Relaxed structures from a DFT study of the reaction Si-H* + Si2Cl6 → Si-Si(SiCl3)Cl2* + HCl (ligand exchange on a hydrogen-ended surface; SiCl3 = trichlorosilyl) on Si(100)-(2×1), with one H on each dimer atom

They can include metastable forms and reference structures, such as a clean host or a free molecule. Learned potentials proposed many of the starting structures, and made any amorphous part.

A slab (Cl6H24Si58), relaxed in r2SCAN+rVV10 with the first 32 atoms held:
88
Lattice="10.8715 0 0 0 10.8715 0 0 0 30" pbc="T T F"
H 0.806 0.806 6.005
H 6.239 0.804 6
H 1.912 1.912 6.005
H 7.35 1.914 6
H 3.524 3.524 6.005
H 8.957 3.522 6
H 4.63 4.63 6.005
H 10.068 4.632 6
H 0.804 6.239 6
H 6.242 6.242 6.005
H 7.348 7.348 6.005
H 1.914 7.35 6
H 3.522 8.957 6
H 8.959 8.959 6.005
H 4.632 10.068 6
H 10.066 10.066 6.005
Si 0 0 6.928
Si 5.436 0 6.928
Si 2.718 2.718 6.928
Si 8.154 2.718 6.928
Si 0 5.436 6.928
Si 5.436 5.436 6.928
Si 2.718 8.154 6.928
Si 8.154 8.154 6.928
Si 4.077 1.359 8.287
Si 9.513 1.359 8.287
Si 1.359 4.077 8.287
Si 6.795 4.077 8.287
Si 4.077 6.795 8.287
Si 9.513 6.795 8.287
Si 1.359 9.513 8.287
Si 6.795 9.513 8.287
Si 8.129 0.024 9.644
Si 5.459 2.694 9.645
Si 10.848 2.74 9.642
Si 8.177 5.412 9.642
Si 2.696 5.458 9.644
Si 0.022 8.132 9.644
Si 5.413 8.178 9.642
Si 2.742 10.849 9.642
Si 1.358 1.358 10.914
Si 4.078 4.076 10.92
Si 6.796 6.796 10.914
Si 9.511 9.514 10.919
Si 6.795 1.359 11.088
Si 9.509 4.072 11.082
Si 1.359 6.794 11.083
Si 4.081 9.516 11.082
Si 10.87 0.003 12.233
Si 2.716 2.714 12.232
Si 5.439 5.438 12.231
Si 8.151 8.155 12.233
Si 5.439 0 12.493
Si 8.154 2.715 12.492
Si 10.867 5.431 12.477
Si 2.722 8.158 12.477
Si 9.59 1.279 13.736
Si 3.995 1.432 13.73
Si 1.428 3.998 13.717
Si 6.722 4.158 13.729
Si 4.155 6.725 13.717
Si 9.435 6.865 13.716
Si 6.874 9.435 13.736
Si 1.288 9.59 13.716
Si 0.509 2.212 14.95
Si 4.905 3.249 14.914
Si 3.205 4.949 14.929
Si 5.942 7.644 14.95
Si 10.381 8.645 14.929
Si 8.682 10.343 14.944
Si 2.206 0.503 14.95
Si 7.65 5.947 14.95
H 2.572 0.111 16.342
H 0.138 2.596 16.344
H 5.275 2.882 16.309
H 2.819 5.336 16.316
H 8.041 5.58 16.342
H 5.557 8.014 16.345
H 10.759 8.267 16.324
H 8.343 10.684 16.352
Cl 5.581 0.197 17.514
Cl 7.953 2.568 17.53
Cl 2.956 2.822 18.312
Cl 5.324 5.188 18.327
Si 6.404 1.738 18.564
Si 4.772 3.368 19.061
Cl 7.14 0.99 20.308
Cl 4.6 3.527 21.083

A slab (Cl6H24Si58), relaxed in r2SCAN+rVV10 with the first 32 atoms held:
88
Lattice="10.8715 0 0 0 10.8715 0 0 0 30" pbc="T T F"
H 0.806 0.806 6.005
H 6.239 0.804 6
H 1.912 1.912 6.005
H 7.35 1.914 6
H 3.524 3.524 6.005
H 8.957 3.522 6
H 4.63 4.63 6.005
H 10.068 4.632 6
H 0.804 6.239 6
H 6.242 6.242 6.005
H 7.348 7.348 6.005
H 1.914 7.35 6
H 3.522 8.957 6
H 8.959 8.959 6.005
H 4.632 10.068 6
H 10.066 10.066 6.005
Si 0 0 6.928
Si 5.436 0 6.928
Si 2.718 2.718 6.928
Si 8.154 2.718 6.928
Si 0 5.436 6.928
Si 5.436 5.436 6.928
Si 2.718 8.154 6.928
Si 8.154 8.154 6.928
Si 4.077 1.359 8.287
Si 9.513 1.359 8.287
Si 1.359 4.077 8.287
Si 6.795 4.077 8.287
Si 4.077 6.795 8.287
Si 9.513 6.795 8.287
Si 1.359 9.513 8.287
Si 6.795 9.513 8.287
Si 8.13 0.023 9.643
Si 5.459 2.694 9.643
Si 10.85 2.74 9.643
Si 8.176 5.414 9.643
Si 2.695 5.459 9.643
Si 0.023 8.131 9.643
Si 5.412 8.178 9.643
Si 2.742 10.847 9.643
Si 1.36 1.356 10.917
Si 4.077 4.077 10.916
Si 6.793 6.797 10.917
Si 9.513 9.513 10.917
Si 6.793 1.357 11.084
Si 9.513 4.077 11.081
Si 1.36 6.796 11.084
Si 4.077 9.512 11.086
Si 2.72 2.715 12.231
Si 5.434 5.439 12.231
Si 8.152 8.157 12.233
Si 0.002 10.869 12.233
Si 8.154 2.717 12.48
Si 0 5.437 12.48
Si 2.718 8.155 12.489
Si 5.436 10.87 12.488
Si 9.589 1.283 13.72
Si 4.001 1.435 13.729
Si 1.434 3.999 13.717
Si 6.72 4.155 13.717
Si 4.152 6.719 13.73
Si 9.437 6.871 13.72
Si 6.871 9.438 13.731
Si 1.282 9.587 13.731
Si 2.204 0.514 14.941
Si 0.503 2.215 14.939
Si 4.931 3.231 14.936
Si 3.223 4.921 14.936
Si 7.651 5.939 14.939
Si 5.95 7.64 14.941
Si 10.359 8.659 14.943
Si 8.666 10.366 14.943
H 2.571 0.15 16.337
H 0.127 2.593 16.334
H 5.312 2.885 16.335
H 2.842 5.267 16.336
H 8.028 5.561 16.334
H 5.584 8.004 16.338
H 10.712 8.281 16.342
H 8.312 10.745 16.343
Cl 5.456 0.151 17.504
Cl 2.693 7.998 17.493
Si 2.982 9.089 19.186
Si 5.154 9.93 19.194
Cl 6.485 8.394 19.266
Cl 1.649 10.624 19.252
Cl 5.401 0.251 20.823
Cl 2.724 7.895 20.812

A slab (Cl6H24Si58), relaxed in r2SCAN+rVV10 with the first 32 atoms held:
88
Lattice="10.8715 0 0 0 10.8715 0 0 0 30" pbc="T T F"
H 0.806 0.806 6.005
H 6.239 0.804 6
H 1.912 1.912 6.005
H 7.35 1.914 6
H 3.524 3.524 6.005
H 8.957 3.522 6
H 4.63 4.63 6.005
H 10.068 4.632 6
H 0.804 6.239 6
H 6.242 6.242 6.005
H 7.348 7.348 6.005
H 1.914 7.35 6
H 3.522 8.957 6
H 8.959 8.959 6.005
H 4.632 10.068 6
H 10.066 10.066 6.005
Si 0 0 6.928
Si 5.436 0 6.928
Si 2.718 2.718 6.928
Si 8.154 2.718 6.928
Si 0 5.436 6.928
Si 5.436 5.436 6.928
Si 2.718 8.154 6.928
Si 8.154 8.154 6.928
Si 4.077 1.359 8.287
Si 9.513 1.359 8.287
Si 1.359 4.077 8.287
Si 6.795 4.077 8.287
Si 4.077 6.795 8.287
Si 9.513 6.795 8.287
Si 1.359 9.513 8.287
Si 6.795 9.513 8.287
Si 8.13 0.023 9.643
Si 5.459 2.694 9.643
Si 10.85 2.74 9.644
Si 8.176 5.414 9.644
Si 2.695 5.459 9.643
Si 0.023 8.131 9.643
Si 5.412 8.178 9.643
Si 2.742 10.847 9.643
Si 1.361 1.357 10.918
Si 4.077 4.076 10.916
Si 6.794 6.798 10.917
Si 9.512 9.513 10.917
Si 6.793 1.357 11.084
Si 9.512 4.076 11.081
Si 1.36 6.796 11.083
Si 4.078 9.514 11.086
Si 2.721 2.714 12.233
Si 5.434 5.438 12.229
Si 8.152 8.157 12.235
Si 0.001 10.869 12.233
Si 5.436 0 12.491
Si 8.153 2.716 12.481
Si -0.001 5.436 12.48
Si 2.718 8.156 12.486
Si 9.589 1.281 13.722
Si 4.001 1.435 13.734
Si 1.432 3.999 13.717
Si 6.719 4.155 13.716
Si 4.152 6.719 13.725
Si 9.437 6.87 13.722
Si 6.873 9.438 13.735
Si 1.283 9.588 13.729
Si 2.202 0.513 14.944
Si 0.502 2.215 14.94
Si 4.929 3.237 14.936
Si 3.22 4.926 14.934
Si 7.65 5.939 14.939
Si 5.948 7.638 14.938
Si 10.365 8.657 14.944
Si 8.671 10.362 14.947
H 2.561 0.145 16.342
H 0.127 2.592 16.335
H 5.31 2.899 16.338
H 2.839 5.276 16.333
H 8.025 5.559 16.335
H 5.573 7.998 16.333
H 10.727 8.278 16.341
H 8.324 10.741 16.347
Cl 5.477 0.187 17.407
Cl 2.743 7.996 17.568
Cl 6.707 8.463 19.088
Si 5.321 9.952 19.107
Si 3.165 9.077 19.239
Cl 1.843 10.615 19.402
Cl 5.633 0.278 20.721
Cl 3.024 7.878 20.875

A slab (Cl6H24Si58), relaxed in r2SCAN+rVV10 with the first 32 atoms held:
88
Lattice="10.8715 0 0 0 10.8715 0 0 0 30" pbc="T T F"
H 0.806 0.806 6.006
H 6.239 0.804 6
H 1.912 1.912 6.006
H 7.35 1.914 6
H 3.524 3.524 6.006
H 8.957 3.522 6
H 4.63 4.63 6.006
H 10.068 4.632 6
H 0.804 6.239 6
H 6.242 6.242 6.006
H 7.348 7.348 6.006
H 1.914 7.35 6
H 3.522 8.957 6
H 8.959 8.959 6.006
H 4.632 10.068 6
H 10.066 10.066 6.006
Si 0 0 6.928
Si 5.436 0 6.928
Si 2.718 2.718 6.928
Si 8.154 2.718 6.928
Si 0 5.436 6.928
Si 5.436 5.436 6.928
Si 2.718 8.154 6.928
Si 8.154 8.154 6.928
Si 4.077 1.359 8.287
Si 9.513 1.359 8.287
Si 1.359 4.077 8.287
Si 6.795 4.077 8.287
Si 4.077 6.795 8.287
Si 9.513 6.795 8.287
Si 1.359 9.513 8.287
Si 6.795 9.513 8.287
Si 8.13 0.024 9.645
Si 5.46 2.694 9.645
Si 10.848 2.741 9.643
Si 8.177 5.412 9.642
Si 2.696 5.458 9.644
Si 0.022 8.132 9.645
Si 5.413 8.178 9.643
Si 2.742 10.849 9.642
Si 1.361 1.36 10.915
Si 4.079 4.075 10.919
Si 6.794 6.793 10.915
Si 9.512 9.514 10.92
Si 6.795 1.359 11.089
Si 9.508 4.073 11.082
Si 1.359 6.795 11.083
Si 4.081 9.518 11.082
Si 0.003 0.004 12.232
Si 2.719 2.715 12.234
Si 5.439 5.435 12.233
Si 8.15 8.151 12.232
Si 5.436 0.004 12.493
Si 8.151 2.719 12.493
Si 10.867 5.431 12.476
Si 2.723 8.158 12.476
Si 9.595 1.287 13.73
Si 3.999 1.439 13.737
Si 1.429 3.999 13.716
Si 6.715 4.155 13.737
Si 4.155 6.725 13.716
Si 9.435 6.864 13.717
Si 6.867 9.431 13.73
Si 1.29 9.591 13.717
Si 2.208 0.506 14.95
Si 4.906 3.249 14.944
Si 3.208 4.946 14.929
Si 7.648 5.946 14.95
Si 10.386 8.64 14.929
Si 8.687 10.339 14.913
Si 0.511 2.215 14.95
Si 5.939 7.643 14.95
H 2.578 0.122 16.345
H 0.146 2.606 16.343
H 2.83 5.324 16.323
H 8.032 5.576 16.345
H 5.548 8.008 16.343
H 10.771 8.255 16.316
H 8.322 10.704 16.31
H 5.243 2.912 16.353
Cl 5.631 0.148 17.483
Cl 8.007 2.52 17.485
Cl 8.25 8.406 18.328
Cl 10.616 10.77 18.336
Si 7.166 0.986 18.532
Si 8.79 10.229 19.062
Cl 6.405 1.747 20.259
Cl 8.929 10.082 21.087

A slab (Cl5H23Si58), relaxed in r2SCAN+rVV10 with the first 32 atoms held:
86
Lattice="10.8715 0 0 0 10.8715 0 0 0 30" pbc="T T F"
H 0.806 0.806 6.005
H 6.239 0.804 6
H 1.912 1.912 6.005
H 7.35 1.914 6
H 3.524 3.524 6.005
H 8.957 3.522 6
H 4.63 4.63 6.005
H 10.068 4.632 6
H 0.804 6.239 6
H 6.242 6.242 6.005
H 7.348 7.348 6.005
H 1.914 7.35 6
H 3.522 8.957 6
H 8.959 8.959 6.005
H 4.632 10.068 6
H 10.066 10.066 6.005
Si 0 0 6.928
Si 5.436 0 6.928
Si 2.718 2.718 6.928
Si 8.154 2.718 6.928
Si 0 5.436 6.928
Si 5.436 5.436 6.928
Si 2.718 8.154 6.928
Si 8.154 8.154 6.928
Si 4.077 1.359 8.287
Si 9.513 1.359 8.287
Si 1.359 4.077 8.287
Si 6.795 4.077 8.287
Si 4.077 6.795 8.287
Si 9.513 6.795 8.287
Si 1.359 9.513 8.287
Si 6.795 9.513 8.287
Si 8.132 0.022 9.644
Si 5.462 2.692 9.642
Si 10.847 2.743 9.645
Si 8.176 5.413 9.641
Si 2.696 5.457 9.644
Si 0.023 8.129 9.644
Si 5.411 8.178 9.644
Si 2.741 10.849 9.641
Si 1.362 1.36 10.915
Si 4.08 4.074 10.916
Si 6.793 6.791 10.914
Si 9.512 9.512 10.919
Si 6.797 1.357 11.087
Si 9.51 4.079 11.084
Si 1.358 6.795 11.083
Si 4.075 9.516 11.084
Si 0.004 0.002 12.23
Si 2.723 2.716 12.231
Si 5.44 5.429 12.232
Si 8.15 8.149 12.23
Si 5.431 0.004 12.487
Si 8.149 2.723 12.489
Si 10.869 5.438 12.485
Si 2.715 8.155 12.484
Si 9.605 1.298 13.717
Si 4.004 1.438 13.733
Si 1.436 4 13.716
Si 6.714 4.15 13.737
Si 4.153 6.718 13.716
Si 9.429 6.871 13.728
Si 6.855 9.421 13.719
Si 1.282 9.595 13.729
Si 3.215 4.939 14.936
Si 10.363 8.661 14.949
Si 8.652 10.373 14.907
Si 2.22 0.504 14.951
Si 0.527 2.212 14.95
Si 4.913 3.237 14.955
Si 7.647 5.936 14.952
Si 5.94 7.629 14.951
H 2.596 0.125 16.344
H 0.181 2.599 16.345
H 2.834 5.32 16.329
H 8.025 5.564 16.348
H 5.55 7.975 16.344
H 10.738 8.286 16.341
H 5.258 2.887 16.359
Si 7.882 0.284 16.982
Cl 8.186 2.316 17.163
Cl 5.858 10.825 17.205
Cl 0.077 10.511 18.622
Cl 8.607 8.141 18.702
Si 8.943 10.154 18.797
Cl 8.294 10.855 20.593

A slab (Cl5H23Si58), relaxed in r2SCAN+rVV10 with the first 32 atoms held:
86
Lattice="10.8715 0 0 0 10.8715 0 0 0 30" pbc="T T F"
H 0.806 0.806 6.005
H 6.239 0.804 6
H 1.912 1.912 6.005
H 7.35 1.914 6
H 3.524 3.524 6.005
H 8.957 3.522 6
H 4.63 4.63 6.005
H 10.068 4.632 6
H 0.804 6.239 6
H 6.242 6.242 6.005
H 7.348 7.348 6.005
H 1.914 7.35 6
H 3.522 8.957 6
H 8.959 8.959 6.005
H 4.632 10.068 6
H 10.066 10.066 6.005
Si 0 0 6.928
Si 5.436 0 6.928
Si 2.718 2.718 6.928
Si 8.154 2.718 6.928
Si 0 5.436 6.928
Si 5.436 5.436 6.928
Si 2.718 8.154 6.928
Si 8.154 8.154 6.928
Si 4.077 1.359 8.287
Si 9.513 1.359 8.287
Si 1.359 4.077 8.287
Si 6.795 4.077 8.287
Si 4.077 6.795 8.287
Si 9.513 6.795 8.287
Si 1.359 9.513 8.287
Si 6.795 9.513 8.287
Si 8.13 0.024 9.645
Si 5.462 2.692 9.642
Si 10.849 2.74 9.644
Si 8.178 5.408 9.641
Si 2.695 5.458 9.643
Si 0.021 8.134 9.643
Si 5.413 8.179 9.643
Si 2.738 10.85 9.645
Si 1.356 1.36 10.924
Si 4.079 4.072 10.911
Si 6.795 6.789 10.909
Si 9.512 9.516 10.923
Si 6.796 1.359 11.089
Si 9.509 4.071 11.085
Si 1.356 6.798 11.08
Si 4.081 9.52 11.083
Si 10.863 0.007 12.248
Si 2.729 2.712 12.232
Si 5.436 5.432 12.223
Si 8.156 8.142 12.226
Si 5.436 0.007 12.495
Si 8.147 2.719 12.497
Si 10.869 5.434 12.476
Si 2.718 8.161 12.472
Si 4.008 1.445 13.746
Si 1.44 4.003 13.703
Si 6.714 4.161 13.73
Si 4.149 6.721 13.7
Si 9.435 6.862 13.724
Si 6.865 9.416 13.712
Si 1.294 9.599 13.722
Si 9.588 1.3 13.756
Si 0.527 2.227 14.947
Si 3.212 4.948 14.927
Si 7.641 5.948 14.949
Si 5.927 7.635 14.937
Si 10.395 8.64 14.934
Si 8.678 10.327 14.922
Si 2.216 0.512 14.956
Si 4.917 3.256 14.953
H 0.181 2.65 16.329
H 2.825 5.336 16.316
H 8.015 5.582 16.345
H 5.512 7.994 16.32
H 10.772 8.277 16.33
H 2.582 0.129 16.351
H 5.283 2.935 16.36
Cl 5.857 0.146 17.069
Si 7.861 10.517 17.107
Cl 8.524 3.059 17.878
Cl 8.046 8.676 18.022
Si 8.837 1.164 18.581
Cl 10.842 0.784 18.683
Cl 8.038 1.013 20.446

A slab (Cl5H23Si58), relaxed in r2SCAN+rVV10 with the first 32 atoms held:
86
Lattice="10.8715 0 0 0 10.8715 0 0 0 30" pbc="T T F"
H 0.806 0.806 6.005
H 6.239 0.804 6
H 1.912 1.912 6.005
H 7.35 1.914 6
H 3.524 3.524 6.005
H 8.957 3.522 6
H 4.63 4.63 6.005
H 10.068 4.632 6
H 0.804 6.239 6
H 6.242 6.242 6.005
H 7.348 7.348 6.005
H 1.914 7.35 6
H 3.522 8.957 6
H 8.959 8.959 6.005
H 4.632 10.068 6
H 10.066 10.066 6.005
Si 0 0 6.928
Si 5.436 0 6.928
Si 2.718 2.718 6.928
Si 8.154 2.718 6.928
Si 0 5.436 6.928
Si 5.436 5.436 6.928
Si 2.718 8.154 6.928
Si 8.154 8.154 6.928
Si 4.077 1.359 8.287
Si 9.513 1.359 8.287
Si 1.359 4.077 8.287
Si 6.795 4.077 8.287
Si 4.077 6.795 8.287
Si 9.513 6.795 8.287
Si 1.359 9.513 8.287
Si 6.795 9.513 8.287
Si 8.13 0.024 9.647
Si 5.462 2.692 9.645
Si 10.847 2.739 9.639
Si 8.177 5.411 9.644
Si 2.695 5.459 9.643
Si 0.019 8.135 9.646
Si 5.414 8.178 9.639
Si 2.743 10.848 9.644
Si 1.357 1.36 10.913
Si 4.079 4.075 10.914
Si 6.793 6.797 10.913
Si 9.509 9.517 10.928
Si 6.797 1.357 11.094
Si 9.506 4.064 11.081
Si 1.357 6.797 11.079
Si 4.09 9.519 11.082
Si 0 0.009 12.24
Si 2.719 2.714 12.226
Si 5.44 5.434 12.226
Si 8.145 8.154 12.239
Si 5.441 0.004 12.504
Si 8.15 2.713 12.504
Si 10.865 5.426 12.465
Si 2.728 8.16 12.466
Si 3.995 1.441 13.732
Si 1.43 4 13.704
Si 6.713 4.159 13.734
Si 4.153 6.724 13.704
Si 9.425 6.848 13.705
Si 1.307 9.6 13.707
Si 9.603 1.29 13.757
Si 6.864 9.423 13.756
Si 4.899 3.254 14.93
Si 3.203 4.951 14.918
Si 10.415 8.609 14.892
Si 8.708 10.317 14.935
Si 2.212 0.512 14.958
Si 0.523 2.23 14.962
Si 7.642 5.943 14.957
Si 5.923 7.632 14.961
H 2.592 0.119 16.345
H 0.153 2.655 16.341
H 5.234 2.917 16.335
H 2.823 5.33 16.311
H 8.037 5.568 16.345
H 5.499 8.002 16.341
H 10.798 8.224 16.279
Si 8.607 10.424 17.271
Cl 5.257 0.546 17.931
Cl 7.639 2.914 17.886
Cl 10.492 0.036 17.964
Cl 8.112 8.545 17.972
Si 7.19 0.993 18.423
Cl 7.416 0.804 20.435

A slab (Cl5H23Si58), relaxed in r2SCAN+rVV10 with the first 32 atoms held:
86
Lattice="10.8715 0 0 0 10.8715 0 0 0 30" pbc="T T F"
H 0.806 0.806 6.006
H 6.239 0.804 6
H 1.912 1.912 6.006
H 7.35 1.914 6
H 3.524 3.524 6.006
H 8.957 3.522 6
H 4.63 4.63 6.006
H 10.068 4.632 6
H 0.804 6.239 6
H 6.242 6.242 6.006
H 7.348 7.348 6.006
H 1.914 7.35 6
H 3.522 8.957 6
H 8.959 8.959 6.006
H 4.632 10.068 6
H 10.066 10.066 6.006
Si 0 0 6.928
Si 5.436 0 6.928
Si 2.718 2.718 6.928
Si 8.154 2.718 6.928
Si 0 5.436 6.928
Si 5.436 5.436 6.928
Si 2.718 8.154 6.928
Si 8.154 8.154 6.928
Si 4.077 1.359 8.287
Si 9.513 1.359 8.287
Si 1.359 4.077 8.287
Si 6.795 4.077 8.287
Si 4.077 6.795 8.287
Si 9.513 6.795 8.287
Si 1.359 9.513 8.287
Si 6.795 9.513 8.287
Si 8.132 0.022 9.645
Si 5.462 2.693 9.643
Si 10.848 2.743 9.646
Si 8.175 5.413 9.642
Si 2.696 5.458 9.645
Si 0.023 8.13 9.645
Si 5.412 8.179 9.646
Si 2.74 10.849 9.642
Si 1.362 1.36 10.918
Si 4.08 4.074 10.919
Si 6.793 6.791 10.916
Si 9.512 9.513 10.921
Si 6.797 1.358 11.088
Si 9.508 4.079 11.085
Si 1.359 6.796 11.085
Si 4.075 9.517 11.086
Si 0.005 0.002 12.234
Si 2.723 2.716 12.236
Si 5.44 5.43 12.236
Si 8.152 8.148 12.234
Si 5.432 0.005 12.49
Si 8.149 2.722 12.492
Si 10.869 5.438 12.487
Si 2.715 8.156 12.487
Si 9.604 1.298 13.721
Si 4.005 1.439 13.74
Si 1.435 4.001 13.72
Si 6.714 4.15 13.741
Si 4.155 6.721 13.72
Si 9.431 6.871 13.733
Si 6.856 9.421 13.722
Si 1.282 9.595 13.734
Si 3.215 4.941 14.939
Si 8.652 10.373 14.91
Si 2.219 0.506 14.957
Si 0.526 2.212 14.955
Si 4.912 3.241 14.96
Si 7.648 5.936 14.956
Si 5.942 7.629 14.957
Si 10.364 8.662 14.955
H 2.834 5.323 16.331
H 10.74 8.291 16.348
H 2.589 0.127 16.352
H 0.178 2.598 16.35
H 5.256 2.896 16.365
H 8.025 5.563 16.351
H 5.553 7.976 16.351
Si 7.868 0.285 16.98
Cl 8.19 2.314 17.17
Cl 5.837 10.84 17.169
Cl 8.532 8.117 18.657
Cl 0.027 10.474 18.672
Si 8.887 10.126 18.803
Cl 8.206 10.803 20.597

A slab (Cl5H23Si58), relaxed in r2SCAN+rVV10 with the first 32 atoms held:
86
Lattice="10.8715 0 0 0 10.8715 0 0 0 30" pbc="T T F"
H 0.806 0.806 6.006
H 6.239 0.804 6
H 1.912 1.912 6.006
H 7.35 1.914 6
H 3.524 3.524 6.006
H 8.957 3.522 6
H 4.63 4.63 6.006
H 10.068 4.632 6
H 0.804 6.239 6
H 6.242 6.242 6.006
H 7.348 7.348 6.006
H 1.914 7.35 6
H 3.522 8.957 6
H 8.959 8.959 6.006
H 4.632 10.068 6
H 10.066 10.066 6.006
Si 0 0 6.928
Si 5.436 0 6.928
Si 2.718 2.718 6.928
Si 8.154 2.718 6.928
Si 0 5.436 6.928
Si 5.436 5.436 6.928
Si 2.718 8.154 6.928
Si 8.154 8.154 6.928
Si 4.077 1.359 8.287
Si 9.513 1.359 8.287
Si 1.359 4.077 8.287
Si 6.795 4.077 8.287
Si 4.077 6.795 8.287
Si 9.513 6.795 8.287
Si 1.359 9.513 8.287
Si 6.795 9.513 8.287
Si 8.13 0.024 9.647
Si 5.462 2.692 9.646
Si 10.848 2.74 9.639
Si 8.177 5.411 9.644
Si 2.695 5.459 9.643
Si 0.019 8.135 9.646
Si 5.415 8.179 9.639
Si 2.743 10.849 9.644
Si 1.358 1.361 10.913
Si 4.079 4.075 10.915
Si 6.793 6.798 10.913
Si 9.509 9.517 10.928
Si 6.797 1.357 11.094
Si 9.507 4.064 11.081
Si 1.357 6.797 11.079
Si 4.091 9.519 11.082
Si -0.001 0.01 12.238
Si 2.719 2.714 12.228
Si 5.439 5.436 12.226
Si 8.145 8.154 12.24
Si 5.441 0.004 12.506
Si 8.15 2.713 12.503
Si 10.865 5.425 12.466
Si 2.729 8.16 12.465
Si 3.995 1.441 13.736
Si 1.429 4.001 13.705
Si 6.713 4.159 13.731
Si 4.154 6.725 13.706
Si 9.426 6.847 13.706
Si 1.307 9.601 13.703
Si 9.602 1.29 13.757
Si 6.865 9.422 13.759
Si 4.899 3.257 14.931
Si 3.202 4.952 14.918
Si 10.419 8.609 14.89
Si 8.712 10.315 14.937
Si 2.208 0.512 14.958
Si 0.519 2.231 14.963
Si 7.643 5.942 14.957
Si 5.925 7.631 14.964
H 2.581 0.116 16.346
H 0.145 2.652 16.343
H 5.235 2.926 16.337
H 2.825 5.328 16.313
H 8.037 5.561 16.344
H 5.504 7.999 16.345
H 10.806 8.226 16.276
Si 8.61 10.411 17.273
Cl 5.24 0.468 17.815
Cl 10.482 0.038 17.981
Cl 7.577 2.875 17.958
Cl 8.132 8.521 17.957
Si 7.141 0.932 18.412
Cl 7.275 0.681 20.425
